Relaxed point defects in Cu2ZnGeS4 (Pmn21)

Each is one defect in a periodic cell, named by the atoms that it adds and removes. Nearby atoms may have rearranged, and its site needn't be the most stable one. Unless it was free, the lattice is the bulk crystal's, which may come from another functional.

One S vacancy (Cu16Ge8S31Zn8), relaxed in r2SCAN:
63
Lattice="7.4129 6.4826 -6.1696 7.4129 -6.4826 -6.1696 -7.4129 6.4826 -6.1696" pbc="T T T"
S 7.415 4.397 -16.319
S 5.506 7.538 -16.286
Cu 5.561 5.391 -15.441
S 3.717 2.089 -13.226
S 11.114 2.089 -13.225
S 5.606 5.433 -13.164
S 3.708 8.567 -13.215
S 7.416 2.223 -13.126
S 1.745 5.389 -13.12
Zn 3.645 4.292 -12.469
Cu 1.825 1.109 -12.4
Cu 13.007 1.108 -12.401
Ge 7.414 4.337 -12.385
Cu 1.851 7.532 -12.369
Cu 5.569 1.12 -12.322
Cu 9.262 1.119 -12.322
Cu 5.56 7.579 -12.337
Ge 0.003 4.28 -11.925
S 7.413 -2.089 -10.156
S 5.523 1.039 -10.055
S 9.31 1.039 -10.054
S 1.909 1.057 -10.116
S 3.686 4.237 -10.096
S 7.415 4.413 -10.129
S -1.884 7.545 -10.089
S 1.888 7.545 -10.088
S 5.522 7.544 -10.072
S 3.711 -2.208 -10.037
S 11.117 -2.207 -10.035
Cu 1.855 -1.092 -9.27
Ge 3.72 2.144 -9.289
Ge 11.112 2.146 -9.29
Zn 7.416 2.237 -9.297
Cu 5.516 5.38 -9.283
Ge 3.712 8.642 -9.301
Zn 0.002 8.727 -9.291
Cu 5.573 -1.12 -9.217
Cu 9.252 -1.12 -9.215
Zn 0.001 1.973 -9.234
Cu -2.218 5.552 -9.13
Cu 2.222 5.553 -9.129
S 7.415 -4.223 -6.951
S 5.673 -1.095 -6.951
S 1.81 -1.05 -6.994
S 3.709 2.086 -7.044
S 0.002 2.213 -6.962
S 7.415 2.2 -6.96
S -5.6 5.422 -7.002
S -1.825 5.443 -6.951
S 1.827 5.443 -6.952
S 5.604 5.421 -7.002
Zn 3.772 -2.191 -6.3
Cu 5.566 1.048 -6.2
Cu 1.857 1.098 -6.168
Zn -3.728 4.244 -6.205
Zn 3.731 4.246 -6.203
Ge 0.002 4.338 -6.226
Ge 7.416 4.314 -6.237
S 3.731 -2.245 -3.928
S 1.894 1.063 -3.902
Cu 1.902 -1.102 -3.114
Ge 3.706 2.16 -3.132
Zn 0.001 2.254 -3.073
